Relaxed structures: Fm-3m NaCl(110) on C2/c BiO2(100)

4 cells of NaCl(110) on 3 of BiO2(100), with [001] along [001]; the film is strained by +0.2% and −1.3% in the plane and +0.8% along its normal. The learned potential PET-MAD placed the film on the substrate, for up to three pairs of terminations. DFT then relaxed up to 6 Å on each side of the interface, with the rest of the substrate held and the rest of the film rigid, and the same atoms of each slab alone.

The interface (48 Bi, 40 Cl, 40 Na and 96 O atoms), relaxed in r2SCAN+rVV10:
224
Lattice="0 5.5623 0 -15.4957 0 0 0 0 56" pbc="T T F"
Bi -11.799 1.939 6.904
Bi -6.634 1.939 6.904
Bi -1.468 1.939 6.904
O -15.094 1.126 7.435
O -9.929 1.126 7.435
O -4.764 1.126 7.435
O -10.861 3.796 7.373
O -5.696 3.796 7.373
O -0.531 3.796 7.373
O -13.138 3.048 8.4
O -7.973 3.048 8.4
O -2.808 3.048 8.4
O -12.486 0.514 8.517
O -7.32 0.514 8.517
O -2.155 0.514 8.517
Bi -11.565 4.289 9.229
Bi -6.4 4.289 9.229
Bi -1.234 4.289 9.229
Bi -14.261 1.476 9.279
Bi -9.096 1.476 9.279
Bi -3.931 1.476 9.279
O -15.114 5.327 10.12
O -9.949 5.327 10.12
O -4.784 5.327 10.12
O -10.652 2.612 10.164
O -5.487 2.612 10.164
O -0.322 2.612 10.164
O -12.466 4.745 11.038
O -7.3 4.745 11.038
O -2.135 4.745 11.038
O -13.372 1.957 11.093
O -8.207 1.957 11.093
O -3.041 1.957 11.093
Bi -11.693 1.066 12.173
Bi -6.528 1.066 12.173
Bi -1.363 1.066 12.173
Bi -14.133 3.847 12.173
Bi -8.968 3.847 12.173
Bi -3.802 3.847 12.173
O -13.351 0.163 13.268
O -8.186 0.163 13.268
O -3.021 0.163 13.268
O -12.475 2.945 13.268
O -7.31 2.945 13.268
O -2.144 2.945 13.268
O -15.162 2.335 14.242
O -9.996 2.335 14.242
O -4.831 2.335 14.242
O -10.665 5.116 14.242
O -5.499 5.116 14.242
O -0.334 5.116 14.242
Bi -14.204 0.657 15.102
Bi -9.039 0.657 15.102
Bi -3.874 0.657 15.102
Bi -11.622 3.438 15.102
Bi -6.457 3.438 15.102
Bi -1.291 3.438 15.102
O -12.579 1.76 15.961
O -7.414 1.76 15.961
O -2.249 1.76 15.961
O -13.247 4.541 15.961
O -8.082 4.541 15.961
O -2.917 4.541 15.961
O -15.057 1.15 16.935
O -9.892 1.15 16.935
O -4.727 1.15 16.935
O -10.769 3.931 16.935
O -5.604 3.931 16.935
O -0.438 3.931 16.935
Bi -11.55 0.247 18.031
Bi -6.385 0.247 18.031
Bi -1.22 0.247 18.031
Bi -14.276 3.028 18.031
Bi -9.111 3.028 18.031
Bi -3.946 3.028 18.031
O -10.769 2.126 19.127
O -5.604 2.126 19.127
O -0.438 2.126 19.127
O -15.057 4.907 19.127
O -9.892 4.907 19.127
O -4.727 4.907 19.127
O -13.247 1.516 20.101
O -8.082 1.516 20.101
O -2.917 1.516 20.101
O -12.579 4.297 20.101
O -7.414 4.297 20.101
O -2.249 4.297 20.101
Bi -11.622 2.619 20.96
Bi -6.457 2.619 20.96
Bi -1.291 2.619 20.96
Bi -14.204 5.4 20.96
Bi -9.039 5.4 20.96
Bi -3.874 5.4 20.96
O -10.665 0.941 21.82
O -5.499 0.941 21.82
O -0.334 0.941 21.82
O -15.162 3.722 21.82
O -9.996 3.722 21.82
O -4.831 3.722 21.82
O -13.351 0.331 22.794
O -8.186 0.331 22.794
O -3.021 0.331 22.794
O -12.475 3.112 22.794
O -7.31 3.112 22.794
O -2.144 3.112 22.794
Bi -14.133 2.209 23.89
Bi -8.968 2.209 23.89
Bi -3.802 2.209 23.89
Bi -11.693 4.991 23.89
Bi -6.528 4.991 23.89
Bi -1.363 4.991 23.89
O -12.485 1.301 24.994
O -7.32 1.307 25.025
O -2.134 1.308 24.962
O -13.356 4.09 25.017
O -8.191 4.1 24.992
O -3.041 4.101 24.968
O -15.181 0.658 25.937
O -10.031 0.69 25.868
O -4.861 0.675 25.944
O -10.689 3.477 25.935
O -0.371 3.481 25.888
O -5.551 3.512 25.954
Bi -11.605 1.789 26.81
Bi -6.409 1.821 26.835
Bi -1.257 1.807 26.777
Bi -14.289 4.522 26.832
Bi -3.895 4.538 26.787
Bi -9.103 4.579 26.777
O -3.017 2.765 27.51
O -2.341 0.186 27.631
O -12.763 0.24 27.729
O -7.57 0.269 27.733
O -13.231 2.892 27.651
O -8.061 2.946 27.667
O -9.982 5.182 28.504
O -10.751 2.217 28.63
O -0.418 2.196 28.579
O -4.638 5.002 28.627
O -5.57 2.164 28.701
O -15.049 4.949 28.698
Bi -3.652 1.233 29.217
Na -6.654 4.269 29.231
Bi -14.145 1.191 29.336
Bi -8.954 1.313 29.311
Na -11.735 4.099 29.303
Na -0.63 3.562 30.511
Cl -1.228 0.458 31.164
Cl -8.632 4.774 31.155
Cl -12.916 5.17 31.302
Cl -5.164 0.112 31.451
Na -5.248 2.909 31.71
Cl -14.884 2.827 33.032
Cl -10.866 2.516 33.087
Cl -3.113 2.894 33.139
Na -10.875 5.31 33.175
Na -14.79 0.055 33.259
Na -3.065 0.104 33.281
Cl -7.075 2.652 33.42
Na -7.135 5.47 33.393
Na -12.835 2.697 35.007
Na -1.176 2.795 35.149
Cl -1.215 0.01 35.218
Na -9.094 2.65 35.181
Cl -9.027 5.432 35.244
Cl -12.856 5.476 35.18
Cl -5.066 5.518 35.207
Na -5.082 2.74 35.265
Cl -14.793 2.72 37.185
Cl -10.919 2.72 37.185
Cl -7.045 2.72 37.185
Cl -3.171 2.72 37.185
Na -14.793 5.501 37.185
Na -10.919 5.501 37.185
Na -7.045 5.501 37.185
Na -3.171 5.501 37.185
Na -12.856 2.72 39.163
Na -8.982 2.72 39.163
Na -5.108 2.72 39.163
Na -1.234 2.72 39.163
Cl -12.856 5.501 39.163
Cl -8.982 5.501 39.163
Cl -5.108 5.501 39.163
Cl -1.234 5.501 39.163
Cl -14.793 2.72 41.141
Cl -10.919 2.72 41.141
Cl -7.045 2.72 41.141
Cl -3.171 2.72 41.141
Na -14.793 5.501 41.141
Na -10.919 5.501 41.141
Na -7.045 5.501 41.141
Na -3.171 5.501 41.141
Na -12.856 2.72 43.119
Na -8.982 2.72 43.119
Na -5.108 2.72 43.119
Na -1.234 2.72 43.119
Cl -12.856 5.501 43.119
Cl -8.982 5.501 43.119
Cl -5.108 5.501 43.119
Cl -1.234 5.501 43.119
Cl -14.792 2.72 45.113
Cl -10.918 2.72 45.113
Cl -7.044 2.72 45.113
Cl -3.17 2.72 45.113
Na -14.796 5.502 45.065
Na -10.922 5.502 45.065
Na -7.048 5.502 45.065
Na -3.174 5.502 45.065
Cl -12.858 5.501 47.05
Cl -8.984 5.501 47.05
Cl -5.11 5.501 47.05
Cl -1.236 5.501 47.05
Na -12.85 2.722 47.143
Na -8.976 2.722 47.143
Na -5.102 2.722 47.143
Na -1.228 2.722 47.143
Na -14.798 5.504 48.882
Na -10.924 5.504 48.882
Na -7.05 5.504 48.882
Na -3.176 5.504 48.882
Cl -14.788 2.719 49.079
Cl -10.914 2.719 49.079
Cl -7.04 2.719 49.079
Cl -3.166 2.719 49.079

The strained slab of Fm-3m NaCl(110) alone (40 Cl and 40 Na atoms), relaxed in r2SCAN+rVV10:
80
Lattice="0 5.5623 0 -15.4957 0 0 0 0 32" pbc="T T F"
Cl -12.847 5.494 7.072
Cl -8.971 5.523 7.075
Cl -5.099 5.522 7.074
Cl -1.224 5.503 7.072
Na -12.854 2.708 7.266
Na -1.232 2.72 7.265
Na -8.98 2.753 7.268
Na -5.106 2.753 7.267
Na -14.786 5.501 8.999
Na -10.91 5.512 9.002
Na -7.035 5.522 9.002
Na -3.16 5.515 9.003
Cl -14.788 2.72 9.103
Cl -10.916 2.729 9.103
Cl -7.04 2.74 9.104
Cl -3.166 2.733 9.103
Cl -12.849 5.51 11.04
Cl -8.976 5.511 11.043
Cl -5.1 5.517 11.042
Cl -1.229 5.508 11.041
Na -12.852 2.731 11.088
Na -8.979 2.73 11.087
Na -5.104 2.74 11.087
Na -1.23 2.727 11.086
Cl -14.787 2.731 13.034
Cl -10.913 2.731 13.034
Cl -7.039 2.731 13.034
Cl -3.165 2.731 13.034
Na -14.787 5.512 13.034
Na -10.913 5.512 13.034
Na -7.039 5.512 13.034
Na -3.165 5.512 13.034
Na -12.85 2.731 15.011
Na -8.976 2.731 15.011
Na -5.102 2.731 15.011
Na -1.228 2.731 15.011
Cl -12.85 5.512 15.011
Cl -8.976 5.512 15.011
Cl -5.102 5.512 15.011
Cl -1.228 5.512 15.011
Cl -14.787 2.731 16.989
Cl -10.913 2.731 16.989
Cl -7.039 2.731 16.989
Cl -3.165 2.731 16.989
Na -14.787 5.512 16.989
Na -10.913 5.512 16.989
Na -7.039 5.512 16.989
Na -3.165 5.512 16.989
Na -12.85 2.731 18.967
Na -8.976 2.731 18.967
Na -5.102 2.731 18.967
Na -1.228 2.731 18.967
Cl -12.85 5.512 18.967
Cl -8.976 5.512 18.967
Cl -5.102 5.512 18.967
Cl -1.228 5.512 18.967
Na -14.79 5.513 20.914
Na -10.916 5.513 20.914
Na -7.043 5.513 20.914
Na -3.168 5.513 20.914
Cl -14.786 2.731 20.962
Cl -10.912 2.731 20.962
Cl -7.038 2.731 20.962
Cl -3.164 2.731 20.962
Cl -12.852 5.512 22.898
Cl -8.978 5.512 22.898
Cl -5.104 5.512 22.898
Cl -1.23 5.512 22.898
Na -12.844 2.733 22.992
Na -8.97 2.733 22.992
Na -5.096 2.733 22.992
Na -1.222 2.733 22.992
Na -14.792 5.515 24.73
Na -10.918 5.515 24.73
Na -7.044 5.515 24.73
Na -3.17 5.515 24.73
Cl -14.782 2.73 24.928
Cl -10.908 2.73 24.928
Cl -7.034 2.73 24.928
Cl -3.16 2.73 24.928
